Relaxed structures from a DFT study of the Σ43 (335)[1-10] symmetric tilt grain boundary in rock-salt HfN

They can include metastable forms and reference structures, such as a clean host or a free molecule. Learned potentials proposed many of the starting structures, and made any amorphous part.

One form of the boundary (36 Hf and 36 N atoms), relaxed in r2SCAN:
72
Lattice="3.1999 0 0 -1.5999 10.4915 0 0 0 26.3569" pbc="T T T"
N 0 1.009 0.125
Hf 0 4.901 0.482
N 0 8.801 0.901
Hf 1.6 2.206 1.143
N 1.6 6.136 1.565
Hf 1.6 10.013 1.868
N 0 3.43 2.177
Hf 0 7.35 2.657
N 1.6 0.715 2.914
Hf 1.6 4.652 3.234
N 1.6 8.515 3.74
Hf 0 1.942 3.898
N 0 5.882 4.278
N 1.6 3.101 4.817
Hf 0 9.702 4.85
N 0 0.535 5.616
Hf 0 4.286 5.824
Hf 1.6 6.989 5.753
N 0 8.344 6.372
Hf 1.6 1.711 6.689
N 0 5.937 7.183
Hf 1.6 4.968 8.355
Hf 0 7.746 8.51
N 1.6 1.13 8.66
N 0 3.853 9.389
Hf 1.6 10.47 9.468
N 1.6 6.56 9.854
Hf 1.6 2.649 10.266
N 0 9.246 10.515
Hf 0 5.373 10.984
N 0 1.368 11.236
Hf 1.6 8.03 11.511
N 1.6 4.108 11.992
Hf 1.6 0.22 12.316
N 0 6.855 12.647
Hf 0 2.875 13.055
N 1.6 9.483 13.303
Hf 1.6 5.591 13.661
N 1.6 1.69 14.079
Hf 0 8.286 14.321
N 0 4.356 14.743
Hf 0 0.478 15.046
N 1.6 7.062 15.355
Hf 1.6 3.142 15.835
N 0 9.777 16.092
Hf 0 5.84 16.412
N 0 1.976 16.919
Hf 1.6 8.549 17.077
N 1.6 4.61 17.456
Hf 1.6 0.79 18.028
N 0 7.39 17.995
N 1.6 9.956 18.794
Hf 0 3.503 18.932
Hf 1.6 6.206 19.003
N 1.6 2.148 19.551
Hf 0 8.78 19.867
N 1.6 4.554 20.361
Hf 0 5.524 21.533
Hf 1.6 2.745 21.688
N 0 9.361 21.838
Hf 0 0.021 22.647
N 1.6 6.639 22.568
N 0 3.932 23.033
Hf 0 7.842 23.445
N 1.6 1.245 23.694
Hf 1.6 5.119 24.162
N 1.6 9.123 24.414
Hf 0 2.462 24.689
N 0 6.384 25.17
Hf 0 10.272 25.494
N 1.6 3.637 25.825
Hf 1.6 7.616 26.234

One form of the boundary (36 Hf and 36 N atoms), relaxed in r2SCAN:
72
Lattice="3.1999 0 0 -1.5999 10.4915 0 0 0 26.3567" pbc="T T T"
Hf 0 2.864 0.156
N 0 6.822 0.507
Hf 1.6 0.197 0.886
N 1.6 4.062 1.195
Hf 1.6 7.992 1.595
N 0 1.361 1.951
Hf 0 5.318 2.172
N 0 9.216 2.683
Hf 1.6 2.625 2.954
N 1.6 6.517 3.292
N 0 3.847 3.814
Hf 1.6 10.371 3.86
N 1.6 1.12 4.54
Hf 0 7.709 4.533
Hf 1.6 4.952 4.862
N 1.6 8.807 5.249
N 0 6.176 6.04
Hf 1.6 1.742 6.51
Hf 0 4.371 7.369
Hf 1.6 7.041 7.507
N 0 0.559 7.561
N 1.6 3.147 8.357
Hf 0 9.795 8.454
N 0 5.944 8.912
Hf 0 1.988 9.288
N 1.6 8.584 9.501
Hf 1.6 4.69 9.935
N 1.6 0.703 10.224
Hf 0 7.404 10.5
N 0 3.474 10.997
Hf 1.6 10.049 11.33
N 1.6 6.181 11.607
Hf 1.6 2.201 12.031
N 0 8.816 12.309
Hf 0 4.931 12.695
N 0 1.022 13.08
Hf 1.6 7.627 13.335
N 1.6 3.67 13.685
Hf 0 10.295 14.064
N 0 6.43 14.373
Hf 0 2.499 14.773
N 1.6 9.131 15.13
Hf 1.6 5.173 15.35
N 1.6 1.276 15.861
Hf 0 7.867 16.132
N 0 3.975 16.47
Hf 0 0.121 17.039
N 1.6 6.645 16.993
Hf 1.6 2.783 17.711
N 0 9.372 17.719
Hf 0 5.54 18.041
N 0 1.685 18.427
N 1.6 4.316 19.218
Hf 0 8.75 19.688
Hf 1.6 6.121 20.547
Hf 0 3.451 20.686
N 1.6 9.932 20.74
N 0 7.344 21.535
Hf 1.6 0.696 21.632
N 1.6 4.547 22.091
Hf 1.6 8.504 22.467
N 0 1.907 22.679
Hf 0 5.802 23.114
N 0 9.788 23.402
Hf 1.6 3.087 23.679
N 1.6 7.017 24.175
Hf 0 0.442 24.508
N 0 4.31 24.786
Hf 0 8.291 25.21
N 1.6 1.676 25.487
Hf 1.6 5.561 25.873
N 1.6 9.47 26.259

One form of the boundary (72 Hf and 72 N atoms), relaxed in r2SCAN:
144
Lattice="6.3998 0 0 1.5999 10.4915 0 0 0 26.4735" pbc="T T T"
N 1.637 0.983 -0.001
Hf 1.642 4.868 0.351
Hf 4.837 4.869 0.353
N 1.64 8.759 0.748
N 4.84 8.76 0.766
Hf 3.243 2.154 1.033
Hf 6.432 2.172 1.007
N 3.234 6.1 1.443
N 6.447 6.106 1.432
Hf 3.239 9.984 1.725
Hf 6.442 9.989 1.738
N 1.634 3.409 2.061
N 4.84 3.406 2.057
Hf 1.642 7.337 2.524
Hf 4.845 7.316 2.513
N 3.236 0.661 2.823
N 6.442 0.698 2.786
Hf 3.248 4.632 3.124
Hf 6.427 4.619 3.118
N 3.236 8.514 3.552
N 6.453 8.506 3.572
Hf 1.633 1.927 3.784
Hf 4.84 1.931 3.784
N 4.846 5.863 4.139
N 1.629 5.871 4.151
Hf 4.847 9.751 4.571
N 3.231 3.081 4.716
N 6.433 3.086 4.717
Hf 1.642 9.694 4.694
N 1.649 0.496 5.502
N 4.829 0.502 5.485
Hf 3.269 6.938 5.524
Hf 6.451 6.965 5.525
Hf 1.624 4.284 5.724
Hf 4.826 4.29 5.719
N 1.713 8.271 6.112
Hf 3.219 1.674 6.589
Hf 6.424 1.687 6.584
N 4.819 6.165 7.013
N 1.583 5.955 7.103
N 6.281 8.922 7.972
Hf 3.194 4.985 8.239
Hf 6.348 4.989 8.241
Hf 1.603 7.815 8.248
N 3.148 1.168 8.588
N 6.384 1.156 8.579
Hf 4.794 7.719 8.628
N 1.573 3.89 9.294
N 4.77 3.886 9.296
Hf 6.361 10.432 9.293
Hf 1.566 0.018 9.446
N 3.137 6.585 9.769
N 6.372 6.577 9.782
Hf 3.172 2.681 10.168
Hf 6.363 2.683 10.172
N 1.555 9.282 10.457
N 4.76 9.276 10.473
Hf 1.564 5.41 10.892
Hf 4.75 5.371 10.924
N 1.56 1.409 11.169
N 4.765 1.435 11.189
Hf 3.145 8.032 11.481
Hf 6.366 8.059 11.475
N 3.155 4.132 11.91
N 6.361 4.133 11.915
Hf 3.17 0.253 12.25
Hf 6.348 0.256 12.255
N 1.551 6.868 12.583
N 4.762 6.883 12.586
Hf 1.57 2.908 12.956
Hf 4.751 2.932 12.973
N 3.158 9.512 13.213
N 6.363 9.509 13.236
Hf 3.163 5.622 13.589
Hf 6.358 5.624 13.588
N 3.159 1.732 14.003
N 6.359 1.732 13.984
Hf 1.567 8.32 14.244
Hf 4.756 8.338 14.27
N 1.553 4.386 14.668
N 4.766 4.392 14.679
Hf 1.558 0.502 14.975
Hf 4.76 0.508 14.962
N 3.16 7.085 15.294
N 6.366 7.082 15.298
Hf 3.155 3.175 15.749
Hf 6.358 3.154 15.761
N 1.558 9.793 16.023
N 4.764 9.831 16.06
Hf 1.573 5.872 16.355
Hf 4.752 5.859 16.36
N 1.547 1.985 16.809
N 4.764 1.978 16.789
Hf 3.16 8.561 17.021
Hf 6.366 8.565 17.02
N 3.154 4.629 17.376
N 6.371 4.62 17.388
Hf 3.153 0.741 17.807
Hf 6.358 0.797 17.931
N 1.566 7.406 17.954
N 4.768 7.41 17.952
N 3.17 9.989 18.722
N 6.351 9.996 18.738
Hf 1.548 3.527 18.762
Hf 4.731 3.554 18.761
Hf 3.173 6.202 18.956
Hf 6.375 6.208 18.961
N 6.287 2.22 19.348
Hf 1.575 8.805 19.821
Hf 4.781 8.818 19.826
N 3.18 4.327 20.25
N 6.416 4.537 20.34
N 1.719 1.57 21.209
Hf 6.397 2.676 21.485
Hf 1.651 5.502 21.478
Hf 4.806 5.507 21.476
N 1.616 9.336 21.816
N 4.852 9.324 21.825
Hf 3.205 2.773 21.865
Hf 1.638 0.06 22.53
N 3.23 6.605 22.533
N 6.427 6.601 22.531
Hf 6.434 10.474 22.683
N 1.628 3.914 23.019
N 4.862 3.906 23.005
Hf 1.637 7.809 23.409
Hf 4.827 7.81 23.405
N 3.239 1.216 23.71
N 6.444 1.21 23.694
Hf 6.436 5.082 24.129
Hf 3.25 5.121 24.16
N 3.235 9.057 24.426
N 6.44 9.082 24.406
Hf 1.633 2.433 24.712
Hf 4.855 2.459 24.718
N 4.845 6.359 25.147
N 1.638 6.359 25.152
Hf 1.651 10.235 25.491
Hf 4.83 10.238 25.487
N 3.237 3.609 25.823
N 6.448 3.623 25.82
Hf 3.249 7.559 26.21
Hf 6.43 7.584 26.193
N 4.841 0.98 26.449

One form of the boundary (36 Hf and 36 N atoms), relaxed in r2SCAN:
72
Lattice="3.1999 0 0 -1.5999 10.4915 0 0 0 25.6843" pbc="T T T"
Hf 1.6 6.617 0.206
N 0 0 0.552
Hf 0 3.875 0.897
N 0 7.784 1.263
Hf 1.6 1.238 1.582
N 1.6 5.104 1.922
Hf 1.6 9.011 2.263
N 0 2.455 2.617
Hf 0 6.315 2.984
N 0 10.233 3.294
Hf 1.6 3.635 3.732
N 1.6 7.567 3.979
Hf 0 1.005 4.323
N 0 4.768 4.743
Hf 0 8.638 5.128
N 1.6 2.187 5.476
Hf 1.6 5.997 5.598
N 1.6 9.954 5.738
Hf 1.6 0.517 6.973
Hf 0 3.198 6.973
N 0 7.151 6.973
N 1.6 9.954 8.208
Hf 1.6 5.997 8.348
N 1.6 2.187 8.47
Hf 0 8.638 8.818
N 0 4.768 9.203
Hf 0 1.005 9.623
N 1.6 7.567 9.967
Hf 1.6 3.635 10.214
N 0 10.233 10.652
Hf 0 6.315 10.962
N 0 2.455 11.329
Hf 1.6 9.011 11.683
N 1.6 5.104 12.024
Hf 1.6 1.238 12.364
N 0 7.784 12.683
Hf 0 3.875 13.049
N 0 0 13.394
Hf 1.6 6.617 13.74
N 1.6 2.708 14.105
Hf 0 9.254 14.424
N 0 5.387 14.764
Hf 0 1.481 15.105
N 1.6 8.037 15.459
Hf 1.6 4.177 15.826
N 1.6 0.258 16.136
Hf 0 6.857 16.574
N 0 2.925 16.821
Hf 1.6 9.486 17.165
N 1.6 5.723 17.585
Hf 1.6 1.853 17.97
N 0 8.304 18.318
Hf 0 4.494 18.441
N 0 0.538 18.58
N 1.6 3.34 19.815
Hf 1.6 7.293 19.815
Hf 0 9.975 19.815
N 0 0.538 21.05
Hf 0 4.494 21.19
N 0 8.304 21.312
Hf 1.6 1.853 21.66
N 1.6 5.723 22.045
Hf 1.6 9.486 22.465
N 0 2.925 22.809
Hf 0 6.857 23.056
N 1.6 0.258 23.494
Hf 1.6 4.177 23.804
N 1.6 8.037 24.171
Hf 0 1.481 24.525
N 0 5.387 24.867
Hf 0 9.254 25.206
N 1.6 2.708 25.526

The cleaved cell (36 Hf and 36 N atoms), relaxed in r2SCAN with forces of up to 0.11 eV/Å left:
72
Lattice="3.1999 0 0 -1.5999 10.4915 0 0 0 39.3567" pbc="T T F"
N 0.024 2.867 6.506
Hf 1.624 1.842 7.263
Hf 0.024 4.412 7.849
N 0.024 0.495 8.271
Hf 1.624 7.036 8.614
N 1.624 3.162 8.942
Hf 0.024 9.791 9.212
N 0.024 5.878 9.658
Hf 0.024 1.957 10.047
N 1.624 8.566 10.308
Hf 1.624 4.658 10.636
N 1.624 0.68 10.966
Hf 0.024 7.352 11.302
N 0.024 3.459 11.715
Hf 1.624 10.009 12.039
N 1.624 6.123 12.379
Hf 1.624 2.175 12.734
N 0.024 8.8 13.077
Hf 0.024 4.887 13.425
N 0.024 0.991 13.804
Hf 1.624 7.604 14.109
N 1.624 3.644 14.418
Hf 0.024 10.275 14.826
N 0.024 6.381 15.105
Hf 0.024 2.48 15.508
N 1.624 9.103 15.878
Hf 1.624 5.139 16.099
N 1.624 1.245 16.593
Hf 0.024 7.833 16.875
N 0.024 3.941 17.207
Hf 0.024 0.075 17.772
N 1.624 6.615 17.751
Hf 1.624 2.735 18.442
N 0.024 9.34 18.464
Hf 0.024 5.492 18.772
N 0.024 1.648 19.159
N 1.624 4.278 19.955
Hf 0.024 8.728 20.436
Hf 1.624 6.094 21.276
Hf 0.024 3.434 21.431
N 1.624 9.897 21.473
N 0.024 7.315 22.273
Hf 1.624 0.664 22.384
N 1.624 4.536 22.833
Hf 1.624 8.481 23.215
N 0.024 1.885 23.414
Hf 0.024 5.778 23.846
N 0.024 9.763 24.126
Hf 1.624 3.061 24.405
N 1.624 6.961 24.925
Hf 0.024 0.397 25.221
N 0.024 4.283 25.515
Hf 0.024 8.276 25.931
N 1.624 1.666 26.203
Hf 1.624 5.515 26.64
N 1.624 9.434 27.005
Hf 0.024 2.848 27.291
N 0.024 6.795 27.614
Hf 1.624 0.188 27.946
N 1.624 3.993 28.346
Hf 1.624 7.944 28.692
N 0.024 1.387 28.98
Hf 0.024 5.251 29.265
N 0.024 9.186 29.688
Hf 1.624 2.598 30.067
N 1.624 6.486 30.409
Hf -1.576 10.351 30.76
N 0.024 3.782 31.017
Hf 0.024 7.787 31.748
Hf 1.624 5.102 32.039
N 1.624 8.963 32.205
N 0.024 6.063 32.851

The cleaved cell (36 Hf and 36 N atoms, net moment 0.1 μB), relaxed in r2SCAN with forces of up to 0.12 eV/Å left:
72
Lattice="3.1999 0 0 -1.5999 10.4915 0 0 0 39.3567" pbc="T T F"
Hf 1.602 1.765 6.927
Hf 0.002 4.411 7.516
N 0.002 0.519 7.807
Hf 1.602 7.068 8.18
N 1.602 3.195 8.55
Hf 0.002 9.826 8.805
N 0.002 5.892 9.227
Hf 0.002 1.99 9.56
N 1.602 8.577 9.885
Hf 1.602 4.663 10.193
N 1.602 0.727 10.567
Hf 0.002 7.37 10.861
N 0.002 3.461 11.298
Hf 1.602 10.022 11.627
N 1.602 6.141 11.947
Hf 1.602 2.193 12.326
N 0.002 8.812 12.648
Hf 0.002 4.915 13.017
N 0.002 1.012 13.369
Hf 1.602 7.624 13.671
N 1.602 3.668 13.99
Hf 0.002 10.305 14.387
N 0.002 6.411 14.685
Hf 0.002 2.499 15.071
N 1.602 9.123 15.439
Hf 1.602 5.162 15.668
N 1.602 1.274 16.166
Hf 0.002 7.852 16.448
N 0.002 3.966 16.79
Hf 0.002 0.1 17.34
N 1.602 6.639 17.322
Hf 1.602 2.763 18.032
N 0.002 9.366 18.028
Hf 0.002 5.528 18.353
N 0.002 1.665 18.721
N 1.602 4.317 19.529
Hf 0.002 8.774 20.01
Hf 1.602 6.146 20.855
Hf 0.002 3.488 21.012
N 1.602 9.948 21.056
N 0.002 7.357 21.855
Hf 1.602 0.709 21.976
N 1.602 4.567 22.407
Hf 1.602 8.525 22.783
N 0.002 1.93 22.989
Hf 0.002 5.812 23.428
N 0.002 9.786 23.727
Hf 1.602 3.095 23.999
N 1.602 7.031 24.481
Hf 0.002 0.454 24.812
N 0.002 4.327 25.082
Hf 0.002 8.302 25.541
N 1.602 1.689 25.821
Hf 1.602 5.572 26.196
N 1.602 9.469 26.598
Hf 0.002 2.91 26.83
N 0.002 6.842 27.21
Hf 1.602 0.191 27.549
N 1.602 4.035 27.894
Hf 1.602 7.976 28.299
N 0.002 1.416 28.564
Hf 0.002 5.287 28.814
N 0.002 9.187 29.268
Hf 1.602 2.581 29.723
N 1.602 6.471 29.972
N 0.002 3.841 30.519
Hf 1.602 10.452 30.597
N 1.602 1.112 31.079
Hf 0.002 7.762 31.325
Hf 1.602 5.095 31.621
N 1.602 8.865 31.843
N 0.002 6.026 32.429
